Relaxed structures from a DFT study of AlCl3 adsorbed on bare GaN(10-10)

They can include metastable forms and reference structures, such as a clean host or a free molecule. Learned potentials proposed many of the starting structures, and made any amorphous part.

A slab (AlCl3Ga48N48), relaxed in r2SCAN+rVV10 with the first 48 atoms held:
100
Lattice="10.8451 0 0 -4.9375 9.0948 0 0 0 30" pbc="T T F"
N 8.517 0.959 5
N 0.464 2.475 5
N 3.256 3.991 5
N 6.048 5.507 5
N -2.005 7.022 5
N 0.787 8.538 5
Ga 1.319 0.9 5.248
Ga 4.111 2.416 5.248
Ga 6.903 3.932 5.249
Ga -1.15 5.448 5.248
Ga 1.642 6.963 5.248
Ga 4.434 8.479 5.248
Ga 6.825 0.746 5.797
Ga -1.228 2.262 5.797
Ga 1.564 3.777 5.797
Ga 4.356 5.293 5.797
Ga -3.697 6.809 5.797
Ga -0.904 8.325 5.797
N 3.105 0.939 5.881
N 5.897 2.455 5.882
N -2.155 3.97 5.882
N 0.637 5.486 5.881
N 3.429 7.002 5.881
N -4.624 8.518 5.881
N 7.118 0.207 7.729
N -0.935 1.723 7.729
N 1.857 3.238 7.729
N 4.649 4.754 7.729
N -3.404 6.27 7.729
N -0.612 7.786 7.729
Ga -0.011 0.02 7.779
Ga 2.781 1.536 7.779
Ga 5.574 3.052 7.779
Ga -2.48 4.567 7.779
Ga 0.313 6.083 7.779
Ga 3.105 7.599 7.779
N 1.699 0.199 8.649
Ga 8.215 1.515 8.622
N 4.491 1.715 8.649
Ga 0.163 3.03 8.622
N 7.283 3.232 8.65
Ga 2.955 4.546 8.622
N -0.769 4.747 8.649
Ga 5.747 6.062 8.622
N 2.023 6.262 8.649
Ga -2.306 7.577 8.622
N 4.815 7.778 8.649
Ga 0.486 9.093 8.622
Ga 1.393 0.767 10.489
N 8.528 0.965 10.491
Ga 4.187 2.274 10.507
N 0.461 2.474 10.476
Ga 6.979 3.788 10.514
N 3.257 3.987 10.476
Ga -1.074 5.303 10.507
N 6.055 5.51 10.49
Ga 1.717 6.822 10.504
N -2.004 7.019 10.477
Ga 4.507 8.336 10.501
N 0.789 8.541 10.479
Ga 1.538 3.814 11.349
Ga 4.338 5.324 11.349
Ga 6.812 0.779 11.352
N 3.08 0.95 11.4
Ga -1.237 2.313 11.375
N 5.878 2.476 11.404
N 8.671 4.003 11.405
N 0.62 5.516 11.39
Ga -3.694 6.835 11.371
N 3.413 7.026 11.39
Ga -0.919 8.343 11.351
N -4.624 8.543 11.383
N 1.868 3.216 13.201
N 4.668 4.721 13.247
N -0.596 7.767 13.222
Ga 5.861 9.08 13.237
N 7.134 0.183 13.251
Ga 2.804 1.531 13.271
N -0.902 1.719 13.271
Ga 5.586 3.011 13.342
Ga -2.446 4.527 13.347
Ga 0.327 6.039 13.324
N -3.367 6.259 13.278
Ga 3.11 7.559 13.323
Ga 5.349 0.134 13.883
Ga 8.149 1.656 13.893
Ga 2.876 4.676 13.873
Ga 5.678 6.193 13.877
Ga 0.135 3.162 14.038
Ga -2.298 7.639 14.03
N 1.656 0.191 14.136
N 4.467 1.701 14.131
N 7.28 3.225 14.127
N -0.764 4.75 14.135
N 2.022 6.253 14.116
N 4.819 7.771 14.069
Al 1.437 0.359 15.955
Cl 1.235 2.542 16.273
Cl -1.794 8.022 16.401
Cl 5.793 8.668 17.133

A slab (AlCl3Ga48N48), relaxed in r2SCAN+rVV10 with the first 48 atoms held:
100
Lattice="10.8451 0 0 -4.9375 9.0948 0 0 0 30" pbc="T T F"
N 8.517 0.959 5
N 0.464 2.475 5
N 3.256 3.991 5
N 6.048 5.507 5
N -2.005 7.022 5
N 0.787 8.538 5
Ga 1.319 0.9 5.248
Ga 4.111 2.416 5.248
Ga 6.903 3.932 5.249
Ga -1.15 5.448 5.248
Ga 1.642 6.963 5.248
Ga 4.434 8.479 5.248
Ga 6.825 0.746 5.797
Ga -1.228 2.262 5.797
Ga 1.564 3.777 5.797
Ga 4.356 5.293 5.797
Ga -3.697 6.809 5.797
Ga -0.904 8.325 5.797
N 3.105 0.939 5.881
N 5.897 2.455 5.882
N -2.155 3.97 5.882
N 0.637 5.486 5.881
N 3.429 7.002 5.881
N -4.624 8.518 5.881
N 7.118 0.207 7.729
N -0.935 1.723 7.729
N 1.857 3.238 7.729
N 4.649 4.754 7.729
N -3.404 6.27 7.729
N -0.612 7.786 7.729
Ga -0.011 0.02 7.779
Ga 2.781 1.536 7.779
Ga 5.574 3.052 7.779
Ga -2.48 4.567 7.779
Ga 0.313 6.083 7.779
Ga 3.105 7.599 7.779
N 1.699 0.199 8.649
Ga 8.215 1.515 8.622
N 4.491 1.715 8.649
Ga 0.163 3.03 8.622
N 7.283 3.232 8.65
Ga 2.955 4.546 8.622
N -0.769 4.747 8.649
Ga 5.747 6.062 8.622
N 2.023 6.262 8.649
Ga -2.306 7.577 8.622
N 4.815 7.778 8.649
Ga 0.486 9.093 8.622
Ga 1.393 0.767 10.489
N 8.528 0.965 10.491
Ga 4.187 2.274 10.507
N 0.461 2.474 10.476
Ga 6.979 3.788 10.514
N 3.257 3.987 10.476
Ga -1.074 5.303 10.507
N 6.055 5.51 10.49
Ga 1.717 6.822 10.504
N -2.004 7.019 10.477
Ga 4.507 8.336 10.501
N 0.789 8.541 10.479
Ga 1.537 3.814 11.349
Ga 4.338 5.324 11.348
Ga 6.811 0.779 11.352
N 3.08 0.95 11.401
Ga -1.237 2.313 11.375
N 5.878 2.476 11.404
N 8.67 4.003 11.405
N 0.62 5.516 11.391
Ga -3.695 6.835 11.371
N 3.413 7.027 11.39
Ga -0.92 8.343 11.352
N -4.624 8.543 11.382
N 1.867 3.216 13.202
N 4.667 4.721 13.246
N -0.596 7.767 13.222
Ga 5.86 9.08 13.235
N 7.134 0.182 13.251
Ga 2.804 1.532 13.271
N -0.902 1.719 13.271
Ga 5.586 3.011 13.342
Ga -2.446 4.527 13.346
Ga 0.327 6.038 13.324
N -3.368 6.259 13.277
Ga 3.11 7.559 13.323
Ga 5.348 0.134 13.882
Ga 8.149 1.655 13.893
Ga 2.876 4.677 13.873
Ga 5.678 6.193 13.876
Ga 0.134 3.162 14.039
Ga -2.299 7.638 14.03
N 1.655 0.191 14.136
N 4.467 1.701 14.131
N 7.28 3.224 14.127
N -0.764 4.749 14.136
N 2.021 6.253 14.117
N 4.819 7.771 14.069
Al 1.432 0.358 15.954
Cl 1.242 2.541 16.276
Cl -1.807 8.011 16.402
Cl 5.781 8.683 17.132

A slab (AlCl3Ga48N48), relaxed in r2SCAN+rVV10 with the first 48 atoms held:
100
Lattice="10.8451 0 0 -4.9375 9.0948 0 0 0 30" pbc="T T F"
N 8.517 0.959 5
N 0.464 2.475 5
N 3.256 3.991 5
N 6.048 5.507 5
N -2.005 7.022 5
N 0.787 8.538 5
Ga 1.319 0.9 5.248
Ga 4.111 2.416 5.248
Ga 6.903 3.932 5.249
Ga -1.15 5.448 5.248
Ga 1.642 6.963 5.248
Ga 4.434 8.479 5.248
Ga 6.825 0.746 5.797
Ga -1.228 2.262 5.797
Ga 1.564 3.777 5.797
Ga 4.356 5.293 5.797
Ga -3.697 6.809 5.797
Ga -0.904 8.325 5.797
N 3.105 0.939 5.881
N 5.897 2.455 5.882
N -2.155 3.97 5.882
N 0.637 5.486 5.881
N 3.429 7.002 5.881
N -4.624 8.518 5.881
N 7.118 0.207 7.729
N -0.935 1.723 7.729
N 1.857 3.238 7.729
N 4.649 4.754 7.729
N -3.404 6.27 7.729
N -0.612 7.786 7.729
Ga -0.011 0.02 7.779
Ga 2.781 1.536 7.779
Ga 5.574 3.052 7.779
Ga -2.48 4.567 7.779
Ga 0.313 6.083 7.779
Ga 3.105 7.599 7.779
N 1.699 0.199 8.649
Ga 8.215 1.515 8.622
N 4.491 1.715 8.649
Ga 0.163 3.03 8.622
N 7.283 3.232 8.65
Ga 2.955 4.546 8.622
N -0.769 4.747 8.649
Ga 5.747 6.062 8.622
N 2.023 6.262 8.649
Ga -2.306 7.577 8.622
N 4.815 7.778 8.649
Ga 0.486 9.093 8.622
Ga 1.368 0.753 10.469
N 8.521 0.965 10.479
Ga 4.209 2.298 10.465
N 0.452 2.474 10.483
Ga 6.966 3.778 10.538
N 3.256 3.995 10.477
Ga -1.092 5.302 10.51
N 6.055 5.51 10.502
Ga 1.731 6.83 10.508
N -2.006 7.023 10.489
Ga 4.516 8.341 10.522
N 0.799 8.537 10.462
N 3.117 0.93 11.262
Ga 1.52 3.849 11.316
Ga 6.802 0.772 11.36
Ga 9.589 2.291 11.383
N 8.661 3.993 11.423
Ga 4.342 5.321 11.369
N 0.605 5.535 11.382
Ga -3.698 6.846 11.387
N 3.428 7.024 11.408
Ga -0.875 8.32 11.377
N -4.62 8.559 11.436
N 5.843 2.469 11.459
Ga 2.791 1.551 12.991
N 7.125 0.2 13.174
N 1.862 3.228 13.166
N 9.918 1.703 13.298
N 4.657 4.698 13.285
Ga 0.318 6.063 13.327
N -3.375 6.269 13.302
Ga 3.123 7.594 13.342
N -0.568 7.796 13.256
Ga 0.016 0.013 13.355
Ga 5.537 2.966 13.42
Ga 8.36 4.513 13.367
Ga 0.103 3.176 13.923
Ga 2.857 4.684 13.889
Ga 5.668 6.189 13.905
Ga 8.114 1.612 13.961
Ga -2.302 7.668 14.021
N 1.791 0.297 14.09
N -0.775 4.747 14.121
N 2.023 6.263 14.091
N 4.84 7.783 14.125
Ga 5.475 0.032 14.165
N 4.304 1.607 14.232
N 7.247 3.202 14.157
Al 2.912 1.033 15.436
Cl 6.443 0.041 16.163
Cl -1.746 8.13 16.406
Cl 1.978 2.618 16.521
